Relaxed structures from a DFT study of CH3CH(CH3)OH adsorbed on Ru(0001) precovered with 1.3 PhEt per nm²

They can include metastable forms and reference structures, such as a clean host or a free molecule. Learned potentials proposed many of the starting structures, and made any amorphous part.

A slab (C19H28ORu100), relaxed in rev-vdW-DF2 with the first 50 atoms held:
148
Lattice="13.5531 0 0 -6.7765 11.7373 0 0 0 25" pbc="T T F"
Ru 0 1.565 6
Ru 2.711 1.565 6
Ru 5.421 1.565 6
Ru 8.132 1.565 6
Ru 10.842 1.565 6
Ru -1.355 3.912 6
Ru 1.355 3.912 6
Ru 4.066 3.912 6
Ru 6.777 3.912 6
Ru 9.487 3.912 6
Ru -2.711 6.26 6
Ru 0 6.26 6
Ru 2.711 6.26 6
Ru 5.421 6.26 6
Ru 8.132 6.26 6
Ru -4.066 8.607 6
Ru -1.355 8.607 6
Ru 1.355 8.607 6
Ru 4.066 8.607 6
Ru 6.776 8.607 6
Ru -5.421 10.955 6
Ru -2.711 10.955 6
Ru 0 10.955 6
Ru 2.711 10.955 6
Ru 5.421 10.955 6
Ru 1.355 0.782 8.138
Ru 4.066 0.782 8.138
Ru 6.777 0.782 8.138
Ru 9.487 0.782 8.138
Ru 12.198 0.782 8.138
Ru 0 3.13 8.138
Ru 2.711 3.13 8.138
Ru 5.421 3.13 8.138
Ru 8.132 3.13 8.138
Ru 10.843 3.13 8.138
Ru -1.355 5.477 8.138
Ru 1.355 5.477 8.138
Ru 4.066 5.477 8.138
Ru 6.777 5.477 8.138
Ru 9.487 5.477 8.138
Ru -2.711 7.825 8.138
Ru 0 7.825 8.138
Ru 2.711 7.825 8.138
Ru 5.421 7.825 8.138
Ru 8.132 7.825 8.138
Ru -4.066 10.172 8.138
Ru -1.355 10.172 8.138
Ru 1.355 10.172 8.138
Ru 4.066 10.172 8.138
Ru 6.777 10.172 8.138
Ru 6.776 8.605 10.244
Ru -0.001 10.956 10.246
Ru -0.001 1.566 10.26
Ru 2.709 1.566 10.29
Ru 5.42 1.563 10.274
Ru 8.133 1.561 10.28
Ru 10.842 1.565 10.286
Ru -1.351 3.909 10.275
Ru 1.354 3.91 10.28
Ru 4.065 3.914 10.287
Ru 6.776 3.912 10.28
Ru 9.489 3.914 10.28
Ru -2.714 6.259 10.265
Ru 0 6.254 10.281
Ru 2.712 6.257 10.262
Ru 5.426 6.264 10.273
Ru 8.129 6.26 10.272
Ru -4.064 8.607 10.261
Ru -1.351 8.6 10.276
Ru 1.351 8.602 10.275
Ru 4.067 8.608 10.267
Ru 5.418 10.949 10.279
Ru -5.419 10.952 10.273
Ru -2.707 10.959 10.291
Ru 2.706 10.958 10.291
Ru 1.354 0.796 12.321
Ru 4.031 0.784 12.349
Ru 12.189 0.813 12.332
Ru -0.017 3.126 12.336
Ru 10.844 3.132 12.344
Ru 5.427 3.174 12.327
Ru 8.148 3.176 12.33
Ru 6.78 5.437 12.349
Ru -1.362 5.482 12.341
Ru 1.354 5.495 12.332
Ru 4.042 5.476 12.324
Ru 9.523 5.454 12.333
Ru -2.701 7.784 12.322
Ru 0.002 7.765 12.347
Ru 2.698 7.784 12.325
Ru -4.065 10.182 12.332
Ru 4.059 10.183 12.343
Ru 6.783 0.835 12.419
Ru 9.535 0.808 12.354
Ru 2.707 3.122 12.38
Ru 5.379 7.802 12.41
Ru 8.165 7.804 12.369
Ru -1.382 10.148 12.368
Ru 1.375 10.155 12.367
Ru 6.78 10.207 12.373
C 5.476 0.03 14.419
C 6.759 7.168 14.433
C 5.476 9.274 14.434
C 7.937 0.093 14.456
C 5.471 7.827 14.548
C 8.005 7.9 14.511
C 7.955 9.342 14.477
C -0.018 9.643 14.485
C 6.7 10.043 14.519
C -1.286 10.32 14.511
C 1.219 10.38 14.509
C 6.689 0.814 14.56
H 2.776 4.32 14.558
H 4.535 0.538 14.695
H 8.849 0.639 14.744
O 2.77 3.341 14.702
H 6.792 6.103 14.717
H 4.55 9.796 14.729
H 0.005 8.585 14.78
H -4.696 9.895 14.773
H 5.757 2.717 14.91
H 0.706 3.085 14.879
H 8.881 7.405 14.937
H -2.15 9.807 14.941
H 6.659 11.052 14.936
H 7.524 2.735 15.03
H 4.334 6.082 15.034
H 3.393 7.576 15.034
H 2.096 9.912 14.963
H 1.898 0.917 15.066
C 6.627 2.138 15.284
C 4.372 7.149 15.332
C 1.608 3.003 15.524
C 1.791 1.564 15.956
H 1.371 5.016 16.29
H 0.917 1.225 16.531
H 2.693 1.455 16.58
C 1.506 3.991 16.672
C 6.515 1.966 16.805
C 4.572 7.269 16.848
H 5.608 1.401 17.072
H 7.383 1.42 17.206
H 5.523 6.809 17.157
H 4.59 8.323 17.163
H 6.466 2.944 17.305
H 0.637 3.751 17.302
H 2.413 3.958 17.296
H 3.758 6.765 17.391

A slab (C19H28ORu100), relaxed in rev-vdW-DF2 with the first 50 atoms held:
148
Lattice="13.5531 0 0 -6.7765 11.7373 0 0 0 25" pbc="T T F"
Ru 0 1.565 6
Ru 2.711 1.565 6
Ru 5.421 1.565 6
Ru 8.132 1.565 6
Ru 10.842 1.565 6
Ru -1.355 3.912 6
Ru 1.355 3.912 6
Ru 4.066 3.912 6
Ru 6.777 3.912 6
Ru 9.487 3.912 6
Ru -2.711 6.26 6
Ru 0 6.26 6
Ru 2.711 6.26 6
Ru 5.421 6.26 6
Ru 8.132 6.26 6
Ru -4.066 8.607 6
Ru -1.355 8.607 6
Ru 1.355 8.607 6
Ru 4.066 8.607 6
Ru 6.776 8.607 6
Ru -5.421 10.955 6
Ru -2.711 10.955 6
Ru 0 10.955 6
Ru 2.711 10.955 6
Ru 5.421 10.955 6
Ru 1.355 0.782 8.138
Ru 4.066 0.782 8.138
Ru 6.777 0.782 8.138
Ru 9.487 0.782 8.138
Ru 12.198 0.782 8.138
Ru 0 3.13 8.138
Ru 2.711 3.13 8.138
Ru 5.421 3.13 8.138
Ru 8.132 3.13 8.138
Ru 10.843 3.13 8.138
Ru -1.355 5.477 8.138
Ru 1.355 5.477 8.138
Ru 4.066 5.477 8.138
Ru 6.777 5.477 8.138
Ru 9.487 5.477 8.138
Ru -2.711 7.825 8.138
Ru 0 7.825 8.138
Ru 2.711 7.825 8.138
Ru 5.421 7.825 8.138
Ru 8.132 7.825 8.138
Ru -4.066 10.172 8.138
Ru -1.355 10.172 8.138
Ru 1.355 10.172 8.138
Ru 4.066 10.172 8.138
Ru 6.777 10.172 8.138
Ru 0 6.259 10.242
Ru 6.774 8.609 10.246
Ru 0.001 1.567 10.274
Ru 2.711 1.566 10.284
Ru 5.423 1.561 10.275
Ru 8.129 1.562 10.28
Ru 10.842 1.568 10.276
Ru -1.348 3.914 10.274
Ru 1.35 3.917 10.275
Ru 4.065 3.914 10.268
Ru 6.778 3.907 10.277
Ru 9.486 3.913 10.273
Ru -2.714 6.262 10.26
Ru 2.707 6.26 10.265
Ru 5.426 6.256 10.276
Ru 8.128 6.255 10.274
Ru -4.072 8.612 10.288
Ru -1.359 8.609 10.276
Ru 1.356 8.602 10.277
Ru 4.069 8.608 10.292
Ru -5.423 10.951 10.277
Ru -2.711 10.956 10.282
Ru -0.004 10.958 10.278
Ru 2.707 10.955 10.281
Ru 5.421 10.953 10.28
Ru 1.371 0.823 12.332
Ru 4.044 0.78 12.334
Ru 9.517 0.778 12.333
Ru 12.179 0.828 12.33
Ru 2.744 3.105 12.326
Ru 10.813 3.11 12.33
Ru 5.406 3.152 12.323
Ru 8.157 3.15 12.333
Ru 4.088 5.441 12.32
Ru 6.782 5.418 12.348
Ru 9.483 5.442 12.323
Ru -2.714 7.838 12.33
Ru 2.714 7.833 12.341
Ru -1.375 10.183 12.328
Ru 1.378 10.188 12.325
Ru 6.77 0.781 12.389
Ru 0.004 3.087 12.355
Ru -1.385 5.459 12.368
Ru 1.406 5.453 12.424
Ru 5.4 7.804 12.37
Ru 8.159 7.802 12.367
Ru 0 7.851 12.366
Ru -4.018 10.193 12.358
Ru 4.015 10.201 12.357
Ru 6.776 10.225 12.41
C 0.074 4.731 14.419
C 1.349 6.836 14.443
C 5.581 9.439 14.442
C 8.044 9.417 14.424
C -1.177 5.459 14.51
C -1.134 6.897 14.487
C 6.796 7.273 14.48
C 0.119 7.604 14.506
C 5.548 7.99 14.511
C 8.054 7.97 14.509
C 1.358 5.393 14.559
C 6.819 10.182 14.552
H 7.958 0.723 14.715
O 7.05 1.095 14.662
H 0.043 3.66 14.689
H 2.271 7.363 14.739
H -4.576 9.938 14.702
H 4.66 9.972 14.729
H 6.789 6.214 14.773
H -2.034 7.448 14.79
H 0.939 0.355 14.947
H -2.049 4.953 14.932
H 8.925 7.471 14.941
H 0.156 8.602 14.942
H 12.724 0.351 15.015
H 4.344 1.066 14.966
H 2.536 3.643 14.954
H 3.443 5.155 15.011
H 4.677 7.507 14.96
H -1.184 10.572 15.132
C 2.476 4.697 15.297
C 6.843 11.499 15.292
H 5.104 2.541 15.618
C 4.962 1.464 15.792
C 6.292 0.743 15.862
H 0.358 10.488 16.042
C -0.629 10.975 15.998
H 6.88 1.142 16.709
H 4.409 1.321 16.734
C 2.291 4.744 16.82
C 6.907 11.311 16.813
H -1.179 10.724 16.919
H 1.352 4.252 17.117
H -5.741 10.755 17.105
H 2.256 5.783 17.182
H 6.034 10.748 17.179
H 0.148 0.547 17.326
H 3.12 4.232 17.33

A slab (C19H28ORu100), relaxed in rev-vdW-DF2 with the first 50 atoms held:
148
Lattice="13.5531 0 0 -6.7765 11.7373 0 0 0 25" pbc="T T F"
Ru 0 1.565 6
Ru 2.711 1.565 6
Ru 5.421 1.565 6
Ru 8.132 1.565 6
Ru 10.842 1.565 6
Ru -1.355 3.912 6
Ru 1.355 3.912 6
Ru 4.066 3.912 6
Ru 6.777 3.912 6
Ru 9.487 3.912 6
Ru -2.711 6.26 6
Ru 0 6.26 6
Ru 2.711 6.26 6
Ru 5.421 6.26 6
Ru 8.132 6.26 6
Ru -4.066 8.607 6
Ru -1.355 8.607 6
Ru 1.355 8.607 6
Ru 4.066 8.607 6
Ru 6.776 8.607 6
Ru -5.421 10.955 6
Ru -2.711 10.955 6
Ru 0 10.955 6
Ru 2.711 10.955 6
Ru 5.421 10.955 6
Ru 1.355 0.782 8.138
Ru 4.066 0.782 8.138
Ru 6.777 0.782 8.138
Ru 9.487 0.782 8.138
Ru 12.198 0.782 8.138
Ru 0 3.13 8.138
Ru 2.711 3.13 8.138
Ru 5.421 3.13 8.138
Ru 8.132 3.13 8.138
Ru 10.843 3.13 8.138
Ru -1.355 5.477 8.138
Ru 1.355 5.477 8.138
Ru 4.066 5.477 8.138
Ru 6.777 5.477 8.138
Ru 9.487 5.477 8.138
Ru -2.711 7.825 8.138
Ru 0 7.825 8.138
Ru 2.711 7.825 8.138
Ru 5.421 7.825 8.138
Ru 8.132 7.825 8.138
Ru -4.066 10.172 8.138
Ru -1.355 10.172 8.138
Ru 1.355 10.172 8.138
Ru 4.066 10.172 8.138
Ru 6.777 10.172 8.138
Ru 4.064 3.913 10.246
Ru 2.712 10.956 10.243
Ru -0.001 1.565 10.276
Ru 2.714 1.567 10.278
Ru 5.417 1.567 10.288
Ru 8.134 1.563 10.265
Ru 10.843 1.558 10.275
Ru -1.358 3.914 10.286
Ru 1.357 3.913 10.279
Ru 6.78 3.918 10.277
Ru 9.488 3.912 10.265
Ru -2.71 6.263 10.28
Ru -0.003 6.261 10.282
Ru 2.711 6.255 10.29
Ru 5.428 6.258 10.275
Ru 8.138 6.262 10.277
Ru -4.062 8.607 10.278
Ru -1.354 8.609 10.271
Ru 1.359 8.606 10.278
Ru 4.065 8.604 10.261
Ru 6.774 8.608 10.264
Ru -5.421 10.954 10.283
Ru -2.712 10.955 10.279
Ru 0.003 10.959 10.279
Ru 5.417 10.959 10.274
Ru 1.323 0.747 12.332
Ru 6.766 0.777 12.338
Ru -0.045 3.126 12.332
Ru 8.159 3.159 12.323
Ru 10.846 3.17 12.331
Ru -1.346 5.459 12.338
Ru 9.476 5.457 12.332
Ru 0 7.801 12.324
Ru 2.705 7.813 12.336
Ru 5.463 7.834 12.322
Ru 8.101 7.826 12.329
Ru -4.082 10.19 12.333
Ru -1.376 10.185 12.321
Ru 6.809 10.152 12.33
Ru 4.071 0.731 12.356
Ru 9.492 0.828 12.407
Ru 12.235 0.803 12.353
Ru 2.665 3.102 12.411
Ru 5.452 3.117 12.366
Ru 1.306 5.506 12.357
Ru 4.073 5.508 12.368
Ru 6.832 5.506 12.351
Ru -2.702 7.835 12.382
Ru 4.099 10.15 12.373
Ru 1.33 10.156 12.369
C 10.726 0.032 14.43
C 3.975 2.425 14.427
C 2.736 4.554 14.438
C 1.484 11.707 14.439
C 9.476 0.757 14.546
C 5.237 3.134 14.507
C 5.218 4.573 14.479
C 3.977 5.3 14.51
C 2.773 9.586 14.476
C 1.5 10.262 14.514
C 4.007 10.324 14.514
C 2.704 3.11 14.552
H -3.552 7.028 14.618
H 7.322 0.467 14.734
H 11.641 0.582 14.711
H 3.985 1.357 14.708
H 1.814 5.089 14.723
O -2.856 7.724 14.68
H 6.133 5.105 14.773
H 2.792 8.529 14.772
H -4.025 9.452 14.781
H 0.643 9.743 14.948
H 4.901 9.857 14.934
H 1.492 1.386 14.959
H 6.097 2.627 14.953
H 8.572 2.661 14.969
H 10.334 2.668 15.016
H 0.614 2.921 15.002
H 3.965 6.3 14.95
H -1.645 10.036 15.012
C 9.448 2.067 15.3
C 1.57 2.441 15.292
C -3.383 8.845 15.459
C -2.194 9.671 15.899
H 8.473 7.729 16.212
H -1.511 9.076 16.524
H -2.535 10.549 16.469
C -4.228 8.309 16.6
C 9.409 1.865 16.82
C 1.752 2.501 16.814
H 8.516 1.297 17.123
H 2.683 1.998 17.12
H 10.294 1.309 17.165
H 1.8 3.542 17.165
H -4.632 9.144 17.192
H 0.913 2.006 17.328
H 9.391 2.834 17.342
H -3.629 7.667 17.264
